Relaxed structures from a DFT study of interstitial H at the prismatic stacking fault on (11-20) in AlN (P63mc)

They can include metastable forms and reference structures, such as a clean host or a free molecule. Learned potentials proposed many of the starting structures, and made any amorphous part.

A guest at one site (Al120HN120, charge +1), relaxed in r2SCAN:
241
Lattice="9.9579 0 0 0 10.7633 0 -2.4895 0 23.4933" pbc="T T T"
Al 0.014 0.897 0.711
N 3.094 0.897 0.715
Al 4.994 0.897 0.709
N 8.073 0.898 0.718
N 0.605 4.486 0.718
Al 2.504 4.487 0.703
N 5.585 4.487 0.715
Al 7.484 4.487 0.71
Al 0.014 6.279 0.711
N 3.094 6.279 0.715
Al 4.994 6.28 0.71
N 8.073 6.279 0.718
N 0.605 9.867 0.718
Al 2.504 9.867 0.709
N 5.584 9.868 0.717
Al 7.483 9.868 0.712
N 0.603 1.795 2.271
Al 2.502 1.794 2.257
N 5.583 1.795 2.269
Al 7.482 1.795 2.263
Al 0.012 3.587 2.262
N 3.095 3.587 2.259
Al 4.995 3.587 2.256
N 8.072 3.588 2.271
N 0.604 7.176 2.272
Al 2.503 7.179 2.258
N 5.582 7.177 2.27
Al 7.482 7.178 2.262
Al 0.013 8.97 2.263
N 3.093 8.971 2.269
Al 4.993 8.97 2.262
N 8.072 8.971 2.271
Al 0.01 0.895 3.814
N 3.091 0.901 3.82
Al 4.992 0.895 3.811
N 8.07 0.9 3.825
N 0.601 4.483 3.828
Al 2.499 4.489 3.786
N 5.583 4.486 3.819
Al 7.483 4.489 3.813
Al 0.01 6.279 3.816
N 3.09 6.28 3.822
Al 4.993 6.28 3.813
N 8.071 6.28 3.824
N 0.602 9.866 3.825
Al 2.501 9.872 3.809
N 5.582 9.867 3.822
Al 7.481 9.868 3.816
N 0.597 1.792 5.381
Al 2.493 1.791 5.36
N 5.577 1.791 5.377
Al 7.479 1.794 5.37
Al 0.005 3.581 5.37
N 3.094 3.588 5.353
Al 4.996 3.58 5.351
N 8.063 3.594 5.385
N 0.599 7.17 5.383
Al 2.497 7.201 5.351
N 5.582 7.174 5.375
Al 7.482 7.18 5.368
Al 0.008 8.969 5.371
N 3.093 8.979 5.37
Al 4.995 8.969 5.367
N 8.068 8.973 5.38
Al 2.507 4.585 6.784
Al 0.001 0.885 6.922
N 3.091 0.892 6.917
Al 4.992 0.875 6.911
N 8.061 0.907 6.935
N 0.619 4.467 6.949
N 5.545 4.477 6.927
Al 7.456 4.5 6.915
Al 0 6.275 6.93
N 3.095 6.32 6.922
Al 4.995 6.29 6.922
N 8.06 6.281 6.932
N 0.598 9.86 6.933
Al 2.494 9.857 6.917
N 5.578 9.855 6.931
Al 7.477 9.871 6.927
H 2.023 3.555 8.324
Al 2.502 1.669 8.493
N 0.617 1.798 8.483
N 5.555 1.783 8.479
Al 7.458 1.8 8.487
Al -0.07 3.566 8.5
N 3.036 3.597 8.49
Al 5.028 3.561 8.47
N 8.024 3.597 8.482
N 0.6 7.165 8.484
Al 2.489 7.206 8.492
N 5.58 7.167 8.484
Al 7.473 7.198 8.489
Al 0.005 8.951 8.489
N 3.093 8.981 8.484
Al 4.988 8.951 8.489
N 8.072 8.977 8.483
Al 0.009 0.892 10.019
N 3.108 0.942 10.028
Al 5.003 0.882 10.024
N 8.071 0.963 10.006
N 0.612 4.413 9.999
N 5.537 4.419 10.002
Al 7.45 4.493 10.019
Al 0.004 6.279 10.012
Al 4.986 6.29 10.018
N 8.065 6.333 10.006
N 3.088 6.353 10.019
N 0.608 9.805 10.01
Al 2.504 9.844 10.031
N 5.587 9.8 10.012
Al 7.484 9.864 10.015
Al 2.499 4.537 10.096
Al 2.5 0.882 11.834
Al 7.483 0.892 11.822
N 0.607 0.96 11.813
N 5.587 0.959 11.816
N 3.095 4.445 11.846
N 8.063 4.417 11.806
Al 0.003 4.485 11.821
Al 4.989 4.497 11.835
N 0.602 6.339 11.809
Al 2.497 6.308 11.846
N 5.585 6.342 11.811
Al 7.482 6.28 11.822
N 3.098 9.794 11.822
N 8.077 9.803 11.812
Al 0.013 9.868 11.823
Al 4.997 9.865 11.826
Al 0.007 1.814 13.342
N 3.095 1.787 13.341
Al 4.988 1.815 13.343
N 8.074 1.785 13.34
N 0.601 3.597 13.338
N 5.583 3.597 13.342
Al 7.475 3.564 13.342
Al 0.006 7.197 13.343
Al 4.993 7.199 13.346
N 8.074 7.166 13.34
Al 7.48 8.95 13.342
N 0.606 8.977 13.341
N 5.589 8.978 13.344
Al 2.492 3.566 13.357
N 3.099 7.176 13.356
Al 2.498 8.952 13.355
N 0.601 0.906 14.889
Al 2.499 0.889 14.904
N 5.579 0.906 14.89
Al 7.478 0.887 14.9
Al 0.007 4.495 14.901
N 3.089 4.478 14.897
Al 4.987 4.495 14.904
N 8.067 4.477 14.888
N 0.6 6.286 14.889
Al 2.498 6.269 14.909
N 5.579 6.286 14.891
Al 7.477 6.268 14.901
Al 0.009 9.877 14.901
N 3.091 9.863 14.896
Al 4.99 9.878 14.902
N 8.069 9.859 14.89
Al 0.012 1.797 16.449
N 3.092 1.793 16.445
Al 4.992 1.797 16.45
N 8.071 1.792 16.442
N 0.602 3.591 16.442
N 5.582 3.591 16.444
Al 7.481 3.585 16.449
Al 0.013 7.179 16.449
N 3.092 7.175 16.447
N 8.071 7.173 16.442
N 0.603 8.972 16.443
N 5.582 8.972 16.444
Al 7.482 8.967 16.449
Al 2.501 3.586 16.454
Al 4.992 7.179 16.451
Al 2.503 8.968 16.453
N 0.604 0.898 17.997
Al 2.504 0.897 18.002
N 5.583 0.898 17.998
Al 7.483 0.896 18
N -1.886 4.485 17.997
Al 0.014 4.487 18
N 3.094 4.486 18
Al 4.993 4.487 18.002
N 0.604 6.28 17.997
Al 2.504 6.278 18.003
N 5.583 6.28 17.998
Al 7.483 6.278 18
N -1.885 9.866 17.997
Al 0.014 9.868 18
N 3.094 9.867 17.999
Al 4.993 9.868 18.001
N 0.605 3.588 19.549
N -1.884 1.795 19.55
Al 0.015 1.795 19.551
N 3.095 1.795 19.551
Al 4.994 1.795 19.552
Al 2.505 3.588 19.552
N 5.584 3.588 19.551
Al 7.483 3.588 19.551
N -1.884 7.176 19.55
Al 0.015 7.177 19.551
N 3.095 7.177 19.552
Al 4.994 7.177 19.552
N 0.605 8.97 19.55
Al 2.505 8.97 19.552
N 5.584 8.97 19.551
Al 7.484 8.97 19.551
N 0.606 0.897 21.103
Al 2.505 0.897 21.102
N 5.585 0.897 21.104
Al 7.484 0.897 21.102
N -1.884 4.486 21.104
Al 0.015 4.486 21.1
N 3.095 4.486 21.104
Al 4.995 4.486 21.102
N 0.605 6.279 21.103
Al 2.505 6.279 21.103
N 5.585 6.279 21.104
Al 7.484 6.279 21.102
N -1.884 9.867 21.104
Al 0.015 9.867 21.101
N 3.095 9.868 21.104
Al 4.995 9.868 21.103
N -1.884 1.795 22.657
Al 0.015 1.795 22.651
N 3.095 1.795 22.657
Al 4.995 1.795 22.653
N 0.606 3.588 22.653
Al 2.505 3.588 22.651
N 5.585 3.588 22.657
Al 7.484 3.588 22.653
N -1.884 7.177 22.657
Al 0.015 7.177 22.651
N 3.095 7.177 22.657
Al 4.995 7.177 22.653
N 0.605 8.97 22.656
Al 2.505 8.97 22.653
N 5.584 8.97 22.658
Al 7.484 8.97 22.653

A guest at one site (Al120HN120, charge +1), relaxed in r2SCAN:
241
Lattice="9.9579 0 0 0 10.7633 0 -2.4895 0 23.4933" pbc="T T T"
Al 0.01 0.9 0.712
N 3.089 0.901 0.72
Al 4.989 0.9 0.712
N 8.068 0.901 0.719
N 0.6 4.489 0.718
Al 2.5 4.49 0.71
N 5.579 4.489 0.717
Al 7.479 4.49 0.71
Al 0.01 6.283 0.711
N 3.09 6.283 0.718
Al 4.99 6.283 0.711
N 8.068 6.282 0.718
N 0.6 9.87 0.718
Al 2.499 9.871 0.711
N 5.579 9.871 0.718
Al 7.479 9.871 0.712
N 0.597 1.799 2.272
Al 2.496 1.8 2.262
N 5.575 1.799 2.273
Al 7.475 1.799 2.263
Al 0.007 3.592 2.261
N 3.088 3.593 2.273
Al 4.988 3.592 2.261
N 8.065 3.593 2.271
N 0.598 7.18 2.271
Al 2.497 7.183 2.26
N 5.576 7.181 2.271
Al 7.476 7.182 2.263
Al 0.007 8.974 2.264
N 3.087 8.977 2.273
Al 4.987 8.975 2.264
N 8.066 8.975 2.272
Al 0.001 0.9 3.814
N 3.083 0.91 3.829
Al 4.984 0.902 3.817
N 8.06 0.905 3.825
N 0.597 4.489 3.826
Al 2.495 4.495 3.806
N 5.571 4.492 3.823
Al 7.472 4.494 3.811
Al 0.004 6.285 3.815
N 3.083 6.287 3.826
Al 4.984 6.287 3.815
N 8.063 6.285 3.824
N 0.594 9.873 3.825
Al 2.493 9.879 3.814
N 5.573 9.873 3.825
Al 7.473 9.873 3.817
N 0.587 1.797 5.383
Al 2.48 1.799 5.366
N 5.563 1.799 5.385
Al 7.466 1.798 5.37
Al -0.012 3.586 5.359
N 3.079 3.604 5.399
Al 4.994 3.596 5.364
N 8.054 3.594 5.375
N 0.594 7.182 5.378
Al 2.492 7.21 5.356
N 5.57 7.18 5.378
Al 7.47 7.188 5.367
Al 0.001 8.976 5.37
N 3.085 8.993 5.378
Al 4.986 8.976 5.37
N 8.06 8.979 5.379
Al 2.416 4.606 6.835
Al -0.016 0.881 6.916
Al 4.991 0.883 6.929
N 8.052 0.905 6.929
N 0.564 4.491 6.926
N 5.578 4.486 6.933
Al 7.483 4.507 6.914
Al -0.018 6.297 6.923
N 3.084 6.321 6.921
Al 4.989 6.285 6.925
N 8.053 6.298 6.929
N 0.594 9.864 6.934
Al 2.491 9.875 6.927
N 5.567 9.86 6.935
Al 7.468 9.873 6.927
N 3.077 0.928 6.951
H 3.426 3.039 7.541
N 3.124 3.556 8.384
Al 2.412 1.695 8.536
N 0.567 1.778 8.489
N 5.584 1.786 8.488
Al 7.484 1.801 8.49
Al -0.015 3.566 8.48
Al 5.138 3.584 8.508
N 8.054 3.598 8.48
N 0.604 7.171 8.48
Al 2.492 7.209 8.486
N 5.581 7.169 8.485
Al 7.475 7.201 8.491
Al 0.002 8.954 8.491
N 3.091 8.985 8.49
Al 4.985 8.952 8.492
N 8.069 8.982 8.484
Al -0.011 0.883 10.031
Al 4.999 0.89 10.023
N 3.097 0.959 10.036
N 8.063 0.958 10.016
N 0.642 4.403 9.986
N 5.602 4.431 10.03
Al 2.519 4.481 10.015
Al 7.504 4.493 10.023
Al 0.023 6.276 10.006
N 3.104 6.303 9.979
Al 5.005 6.283 10.016
N 8.086 6.338 10.006
N 0.605 9.802 10.013
N 5.581 9.804 10.012
Al 2.499 9.852 10.032
Al 7.477 9.864 10.017
Al 2.499 0.879 11.841
Al 7.48 0.887 11.828
N 0.605 0.953 11.818
N 5.585 0.957 11.817
N 3.109 4.399 11.795
N 8.093 4.418 11.811
Al 0.03 4.477 11.815
Al 5.007 4.491 11.833
N 0.62 6.329 11.802
Al 2.513 6.265 11.813
N 5.591 6.344 11.813
Al 7.493 6.277 11.821
N 3.099 9.792 11.819
N 8.075 9.797 11.813
Al 0.012 9.86 11.826
Al 4.996 9.865 11.826
Al 0.011 1.81 13.344
N 3.101 1.778 13.345
Al 4.993 1.812 13.345
N 8.078 1.782 13.342
N 0.615 3.591 13.335
Al 2.505 3.555 13.339
N 5.594 3.594 13.342
Al 7.488 3.563 13.34
Al 0.017 7.187 13.336
N 3.102 7.154 13.331
Al 4.995 7.196 13.344
N 8.083 7.162 13.338
Al 2.502 8.937 13.345
Al 7.482 8.943 13.343
N 0.611 8.968 13.34
N 5.589 8.975 13.343
N 0.604 0.899 14.891
Al 2.502 0.88 14.904
N 5.583 0.902 14.892
Al 7.481 0.883 14.901
Al 0.015 4.49 14.897
N 3.096 4.471 14.883
Al 4.995 4.492 14.901
N 8.075 4.473 14.888
N 0.606 6.281 14.886
Al 2.504 6.262 14.897
N 5.585 6.283 14.889
Al 7.484 6.265 14.898
Al 0.013 9.87 14.899
N 3.093 9.852 14.889
Al 4.992 9.873 14.901
N 8.073 9.855 14.89
Al 0.016 1.793 16.449
N 3.095 1.788 16.443
Al 4.995 1.794 16.45
N 8.074 1.789 16.443
N 0.606 3.587 16.44
Al 2.506 3.582 16.446
N 5.585 3.588 16.443
Al 7.485 3.583 16.448
Al 0.016 7.175 16.446
N 3.095 7.169 16.439
Al 4.996 7.176 16.448
N 8.074 7.17 16.441
N 0.605 8.968 16.443
Al 2.505 8.963 16.449
N 5.584 8.969 16.444
Al 7.484 8.964 16.449
N 0.605 0.896 17.998
Al 2.505 0.894 18.001
N 5.584 0.896 17.998
Al 7.484 0.894 18.001
N -1.883 4.483 17.996
Al 0.016 4.484 17.998
N 3.095 4.482 17.994
Al 4.995 4.485 17.999
N 0.606 6.278 17.996
Al 2.505 6.275 17.998
N 5.585 6.278 17.997
Al 7.485 6.276 17.999
N -1.884 9.864 17.997
Al 0.016 9.866 17.999
N 3.095 9.864 17.997
Al 4.995 9.866 18
N 0.605 3.588 19.55
Al 2.505 3.587 19.55
N -1.884 7.175 19.549
Al 0.015 7.176 19.55
N 3.094 7.175 19.549
N -1.884 1.794 19.551
Al 0.015 1.794 19.551
N 3.094 1.794 19.551
Al 4.994 1.794 19.551
N 5.584 3.588 19.551
Al 7.484 3.587 19.551
Al 4.994 7.176 19.55
N 0.605 8.969 19.551
Al 2.505 8.968 19.551
N 5.584 8.969 19.551
Al 7.484 8.969 19.551
N 0.604 0.898 21.105
Al 2.504 0.898 21.103
N 5.583 0.898 21.105
Al 7.482 0.898 21.103
N -1.885 4.486 21.103
Al 0.014 4.486 21.101
N 3.093 4.486 21.103
Al 4.993 4.486 21.101
N 0.604 6.279 21.104
Al 2.504 6.279 21.101
N 5.583 6.28 21.104
Al 7.483 6.279 21.102
N -1.886 9.868 21.104
Al 0.014 9.868 21.102
N 3.093 9.868 21.104
Al 4.993 9.868 21.102
N -1.887 1.797 22.658
Al 0.012 1.797 22.653
N 3.091 1.797 22.658
Al 4.991 1.797 22.654
N 0.602 3.59 22.658
Al 2.502 3.59 22.653
N 5.581 3.59 22.658
Al 7.481 3.59 22.653
N -1.887 7.178 22.657
Al 0.012 7.179 22.652
N 3.092 7.178 22.656
Al 4.991 7.179 22.653
N 0.602 8.972 22.658
Al 2.502 8.972 22.654
N 5.581 8.972 22.658
Al 7.481 8.972 22.654

A guest at one site (Al120HN120, charge +1), relaxed in r2SCAN:
241
Lattice="9.9579 0 0 0 10.7633 0 -2.4895 0 23.4933" pbc="T T T"
Al 0.011 0.894 0.709
N 3.091 0.893 0.714
Al 4.991 0.894 0.709
N 8.07 0.895 0.716
N 0.601 4.484 0.715
Al 2.5 4.483 0.703
N 5.58 4.484 0.715
Al 7.479 4.484 0.709
Al 0.011 6.277 0.711
N 3.09 6.276 0.716
Al 4.99 6.277 0.71
N 8.069 6.277 0.717
N 0.601 9.864 0.717
Al 2.501 9.864 0.71
N 5.58 9.864 0.717
Al 7.48 9.865 0.711
N 0.599 1.791 2.269
Al 2.498 1.789 2.257
N 5.578 1.791 2.269
Al 7.478 1.791 2.261
Al 0.007 3.584 2.257
N 3.09 3.582 2.258
Al 4.99 3.583 2.257
N 8.066 3.586 2.268
N 0.599 7.173 2.271
Al 2.498 7.175 2.26
N 5.578 7.172 2.27
Al 7.478 7.174 2.262
Al 0.009 8.966 2.263
N 3.09 8.966 2.27
Al 4.99 8.966 2.262
N 8.068 8.967 2.27
Al 0.006 0.889 3.81
N 3.089 0.891 3.818
Al 4.989 0.889 3.811
N 8.066 0.894 3.822
N 0.596 4.481 3.821
Al 2.494 4.484 3.785
N 5.572 4.481 3.821
Al 7.471 4.485 3.809
Al 0.006 6.277 3.816
N 3.084 6.276 3.825
Al 4.985 6.275 3.812
N 8.064 6.277 3.824
N 0.599 9.861 3.824
Al 2.498 9.862 3.814
N 5.577 9.861 3.824
Al 7.478 9.863 3.816
Al -0.018 3.573 5.349
N 3.083 3.578 5.349
N 0.596 1.79 5.373
Al 2.491 1.784 5.352
N 5.574 1.786 5.377
Al 7.474 1.788 5.367
Al 4.991 3.578 5.362
N 8.052 3.586 5.372
N 0.598 7.17 5.383
Al 2.496 7.185 5.366
N 5.571 7.168 5.377
Al 7.473 7.179 5.367
Al 0.008 8.968 5.372
N 3.088 8.973 5.385
Al 4.989 8.964 5.37
N 8.066 8.969 5.379
Al 2.407 4.515 6.779
Al 0.009 0.886 6.917
N 3.091 0.924 6.932
Al 4.994 0.874 6.914
N 8.072 0.901 6.927
N 0.561 4.473 6.921
N 5.574 4.467 6.931
Al 7.479 4.497 6.912
Al -0.014 6.284 6.926
N 3.079 6.259 6.937
Al 4.994 6.27 6.919
N 8.053 6.288 6.932
N 0.6 9.861 6.933
Al 2.496 9.874 6.928
N 5.575 9.851 6.931
Al 7.476 9.869 6.925
H 3.429 4.684 8.429
N 0.622 1.808 8.474
Al 2.493 1.792 8.473
N 5.598 1.754 8.478
Al 7.494 1.793 8.483
Al 5.135 3.527 8.49
Al -0.022 3.57 8.485
N 8.049 3.594 8.48
N 3.136 3.692 8.489
N 0.597 7.164 8.486
Al 2.483 7.198 8.494
N 5.573 7.158 8.484
Al 7.469 7.197 8.491
Al 4.988 8.947 8.49
Al 0.005 8.954 8.49
N 3.093 8.977 8.488
N 8.07 8.977 8.484
Al 0.022 0.904 10.014
Al 5.005 0.889 10.02
N 3.104 1.006 10.006
N 8.087 0.962 10.008
N 0.576 4.404 10.02
N 5.59 4.412 10.019
Al 7.492 4.49 10.026
Al 0.003 6.283 10.018
N 3.086 6.295 9.996
Al 4.996 6.272 10.018
N 8.069 6.34 10.012
N 0.612 9.817 10.003
N 5.586 9.803 10.01
Al 2.504 9.882 10.011
Al 7.486 9.869 10.014
Al 2.429 4.469 10.13
Al 2.506 0.907 11.826
Al 7.489 0.897 11.82
N 0.612 0.971 11.81
N 5.591 0.965 11.813
N 8.066 4.429 11.824
Al -0.007 4.495 11.842
Al 4.998 4.488 11.833
N 0.613 6.342 11.81
Al 2.509 6.296 11.835
N 5.577 6.343 11.813
Al 7.475 6.283 11.824
N 3.101 9.82 11.803
N 8.079 9.807 11.811
Al 0.017 9.878 11.817
Al 5 9.872 11.822
N 3.097 4.427 11.851
Al 0.009 1.818 13.342
N 3.099 1.79 13.345
Al 4.992 1.817 13.343
N 8.077 1.788 13.34
N 0.604 3.601 13.347
N 5.585 3.598 13.348
Al 0.01 7.204 13.339
N 3.099 7.181 13.344
Al 4.991 7.203 13.345
N 8.076 7.171 13.339
N 0.61 8.984 13.334
Al 2.501 8.963 13.337
N 5.588 8.982 13.34
Al 7.481 8.953 13.34
Al 2.494 3.565 13.369
Al 7.476 3.567 13.35
N 0.602 0.908 14.889
Al 2.5 0.89 14.903
N 5.582 0.907 14.891
Al 7.48 0.889 14.9
Al 0.007 4.5 14.906
N 3.09 4.485 14.901
Al 4.989 4.498 14.906
N 8.068 4.481 14.894
N 0.601 6.292 14.887
Al 2.499 6.276 14.903
N 5.58 6.29 14.89
Al 7.479 6.272 14.9
Al 0.011 9.88 14.897
N 3.092 9.864 14.888
Al 4.991 9.88 14.9
N 8.071 9.861 14.889
Al 0.013 1.799 16.449
N 3.092 1.795 16.444
Al 4.993 1.799 16.449
N 8.071 1.794 16.442
N 0.603 3.593 16.445
N 5.582 3.592 16.445
Al 0.013 7.182 16.448
N 3.093 7.178 16.444
Al 4.993 7.182 16.45
N 8.071 7.176 16.442
N 0.603 8.975 16.44
Al 2.503 8.971 16.448
N 5.582 8.974 16.442
Al 7.482 8.969 16.448
Al 2.502 3.588 16.456
Al 7.481 3.587 16.451
N 0.604 0.899 17.996
Al 2.503 0.897 18.001
N 5.583 0.899 17.997
Al 7.482 0.897 18
N -1.886 4.486 17.999
Al 0.013 4.488 18.001
N 3.093 4.487 18.001
Al 4.993 4.488 18.002
N 0.603 6.281 17.996
Al 2.503 6.28 18.001
N 5.583 6.281 17.997
Al 7.482 6.279 18
N -1.886 9.867 17.997
Al 0.014 9.869 17.999
N 3.093 9.868 17.997
Al 4.993 9.869 18
N -1.886 1.795 19.55
N 0.604 3.588 19.549
N 0.604 8.97 19.549
N 5.583 8.97 19.55
Al 0.014 1.795 19.55
N 3.093 1.795 19.551
Al 4.993 1.795 19.551
Al 2.503 3.588 19.553
N 5.583 3.588 19.551
Al 7.482 3.588 19.551
N -1.886 7.177 19.55
Al 0.014 7.177 19.55
N 3.093 7.177 19.551
Al 4.993 7.177 19.551
Al 2.503 8.97 19.55
Al 7.482 8.97 19.55
N 0.604 0.896 21.102
Al 2.503 0.896 21.101
N 5.583 0.896 21.103
Al 7.482 0.896 21.101
N -1.886 4.485 21.103
Al 0.013 4.485 21.1
N 3.093 4.486 21.104
Al 4.993 4.485 21.102
N 0.603 6.278 21.103
Al 2.503 6.278 21.102
N 5.582 6.278 21.103
Al 7.482 6.278 21.102
N -1.886 9.866 21.104
Al 0.014 9.866 21.101
N 3.093 9.867 21.104
Al 4.993 9.867 21.102
N -1.887 1.793 22.656
Al 0.013 1.792 22.651
N 3.092 1.793 22.656
Al 4.992 1.793 22.652
N 0.603 3.585 22.653
Al 2.502 3.586 22.651
N 5.581 3.586 22.656
Al 7.481 3.586 22.651
N -1.887 7.175 22.657
Al 0.013 7.175 22.652
N 3.092 7.175 22.657
Al 4.992 7.175 22.653
N 0.603 8.968 22.656
Al 2.502 8.968 22.652
N 5.582 8.968 22.656
Al 7.481 8.968 22.653

A guest at one site (Al120HN120, charge +1), relaxed in r2SCAN:
241
Lattice="9.9579 0 0 0 10.7633 0 -2.4895 0 23.4933" pbc="T T T"
Al 0.01 0.892 0.713
N 3.089 0.892 0.718
Al 4.989 0.892 0.713
N 8.068 0.892 0.716
N 0.6 4.48 0.715
Al 2.499 4.48 0.71
N 5.578 4.48 0.713
Al 7.478 4.481 0.711
Al 0.009 6.273 0.711
N 3.089 6.274 0.714
Al 4.989 6.274 0.71
N 8.068 6.274 0.715
N 0.599 9.862 0.716
Al 2.499 9.862 0.713
N 5.578 9.862 0.715
Al 7.478 9.862 0.712
N 0.599 1.789 2.272
Al 2.499 1.79 2.266
N 5.577 1.79 2.27
Al 7.478 1.791 2.264
Al 0.009 3.583 2.263
N 3.089 3.583 2.268
Al 4.988 3.583 2.262
N 8.067 3.584 2.268
N 0.598 7.171 2.269
Al 2.498 7.172 2.261
N 5.577 7.172 2.267
Al 7.477 7.172 2.262
Al 0.008 8.965 2.264
N 3.087 8.966 2.273
Al 4.988 8.965 2.263
N 8.067 8.966 2.27
Al 0.008 0.892 3.818
N 3.087 0.894 3.83
Al 4.987 0.892 3.816
N 8.066 0.894 3.824
N 0.598 4.479 3.822
Al 2.497 4.482 3.812
N 5.576 4.481 3.82
Al 7.476 4.482 3.814
Al 0.006 6.273 3.814
N 3.086 6.277 3.82
Al 4.987 6.275 3.813
N 8.065 6.276 3.822
N 0.597 9.861 3.825
Al 2.496 9.865 3.819
N 5.575 9.863 3.823
Al 7.475 9.864 3.815
N 0.6 1.785 5.385
Al 2.498 1.793 5.372
N 5.573 1.788 5.379
Al 7.475 1.794 5.367
Al 0.006 3.58 5.366
N 3.087 3.585 5.374
Al 4.988 3.584 5.364
N 8.065 3.586 5.375
N 0.594 7.169 5.377
Al 2.493 7.18 5.359
N 5.574 7.174 5.374
Al 7.473 7.176 5.366
Al 0.003 8.962 5.367
N 3.081 8.975 5.39
Al 4.983 8.966 5.368
N 8.062 8.97 5.379
Al 0 0.881 6.921
Al 4.991 0.888 6.923
N 8.064 0.9 6.93
N 0.593 4.471 6.928
Al 2.489 4.499 6.901
N 5.577 4.48 6.922
Al 7.474 4.491 6.916
Al -0.004 6.262 6.914
N 3.087 6.286 6.915
Al 4.988 6.27 6.913
N 8.058 6.285 6.929
N 0.589 9.853 6.937
Al 2.482 9.878 6.93
N 5.565 9.858 6.932
Al 7.466 9.874 6.917
N 3.087 0.903 6.958
Al 2.489 7.171 8.447
N 0.608 1.769 8.497
Al 2.483 1.85 8.452
N 5.593 1.794 8.474
Al 7.484 1.816 8.474
Al 0.001 3.566 8.481
N 3.088 3.624 8.468
Al 4.99 3.579 8.468
N 8.072 3.594 8.479
N 0.599 7.162 8.475
N 5.569 7.17 8.479
Al 7.462 7.189 8.479
Al -0.024 8.933 8.463
N 3.082 8.979 8.498
Al 4.986 8.952 8.479
N 8.054 8.974 8.48
Al -0.002 0.882 10.013
Al 5.096 0.917 10.024
N 8.065 0.948 10.008
N 0.596 4.426 10
N 5.574 4.422 10.001
Al 2.479 4.536 9.98
Al 7.475 4.487 10.002
Al -0.005 6.273 10.003
Al 4.989 6.28 10.007
N 8.062 6.342 10.005
N 3.08 6.387 10.016
N 0.58 9.764 10.023
N 5.566 9.82 10
Al 7.472 9.861 10.005
Al 2.39 9.503 10.099
N 3.197 1.31 10.153
H 3.329 2.288 10.453
N 0.587 0.93 11.814
N 5.605 0.947 11.831
Al 7.492 0.884 11.829
N 3.091 4.403 11.781
N 8.066 4.415 11.805
Al 0.003 4.483 11.809
Al 4.994 4.489 11.811
N 0.598 6.34 11.806
Al 2.491 6.257 11.827
N 5.577 6.341 11.808
Al 7.475 6.27 11.813
N 3.09 9.789 11.774
N 8.049 9.788 11.81
Al -0.034 9.856 11.839
Al 5.011 9.87 11.811
Al 2.461 0.834 11.863
Al 0.002 1.811 13.344
N 3.087 1.761 13.336
Al 4.986 1.807 13.345
N 8.074 1.78 13.342
N 0.603 3.588 13.326
Al 2.494 3.553 13.325
N 5.575 3.589 13.331
Al 7.471 3.561 13.333
Al -0.003 7.185 13.338
N 3.088 7.16 13.333
Al 4.982 7.187 13.338
N 8.064 7.16 13.336
Al 2.49 8.931 13.348
Al 7.46 8.935 13.344
N 0.601 8.97 13.336
N 5.566 8.973 13.334
N 0.594 0.897 14.887
Al 2.491 0.881 14.908
N 5.573 0.898 14.891
Al 7.472 0.881 14.901
Al 0.003 4.485 14.892
N 3.083 4.465 14.874
Al 4.982 4.487 14.894
N 8.063 4.469 14.882
N 0.594 6.278 14.884
Al 2.491 6.258 14.897
N 5.571 6.279 14.885
Al 7.471 6.259 14.897
Al 0 9.869 14.902
N 3.082 9.852 14.878
Al 4.982 9.871 14.9
N 8.06 9.851 14.884
Al 0.006 1.79 16.449
N 3.087 1.785 16.441
N 8.064 1.784 16.44
N 0.596 3.583 16.435
Al 2.496 3.579 16.443
N 5.575 3.584 16.436
Al 7.475 3.579 16.445
Al 0.005 7.169 16.446
N 3.085 7.165 16.435
Al 4.985 7.17 16.446
N 8.064 7.166 16.437
N 0.596 8.964 16.438
Al 2.495 8.958 16.447
N 5.574 8.965 16.438
Al 7.474 8.959 16.448
Al 4.987 1.791 16.451
N 0.598 0.891 17.994
Al 2.497 0.89 18.001
N 5.577 0.891 17.995
Al 7.476 0.889 18.001
N -1.892 4.477 17.992
Al 0.008 4.479 17.997
N 3.087 4.477 17.989
Al 4.987 4.48 17.997
N 0.598 6.273 17.992
Al 2.497 6.271 17.998
N 5.576 6.273 17.993
Al 7.476 6.271 17.998
N -1.892 9.859 17.993
Al 0.008 9.861 18
N 3.087 9.859 17.991
Al 4.987 9.861 17.999
N -1.89 1.788 19.548
N 3.088 1.788 19.548
N 0.599 3.582 19.545
Al 2.499 3.581 19.549
N 5.578 3.582 19.546
Al 7.478 3.581 19.55
N -1.891 7.169 19.546
Al 0.009 7.17 19.55
N 3.088 7.169 19.545
Al 4.988 7.17 19.55
N 0.599 8.963 19.547
Al 2.499 8.963 19.55
N 5.578 8.963 19.547
Al 0.009 1.789 19.551
Al 4.988 1.789 19.552
Al 7.477 8.963 19.551
N 0.6 0.891 21.102
Al 2.499 0.891 21.103
N 5.579 0.891 21.102
Al 7.478 0.891 21.103
N -1.89 4.479 21.1
Al 0.01 4.479 21.101
N 3.089 4.479 21.099
Al 4.989 4.48 21.101
N 0.6 6.273 21.1
Al 2.499 6.273 21.101
N 5.578 6.273 21.1
Al 7.478 6.273 21.102
N -1.89 9.861 21.101
Al 0.01 9.861 21.103
N 3.089 9.861 21.1
Al 4.989 9.861 21.102
N -1.89 1.789 22.656
Al 0.01 1.789 22.655
N 3.089 1.789 22.655
Al 4.989 1.789 22.654
N 0.6 3.582 22.654
Al 2.5 3.583 22.652
N 5.579 3.583 22.654
Al 7.478 3.582 22.653
N -1.89 7.171 22.654
Al 0.01 7.171 22.653
N 3.089 7.171 22.653
Al 4.989 7.171 22.653
N 0.6 8.964 22.656
Al 2.5 8.964 22.653
N 5.579 8.964 22.655
Al 7.478 8.964 22.654
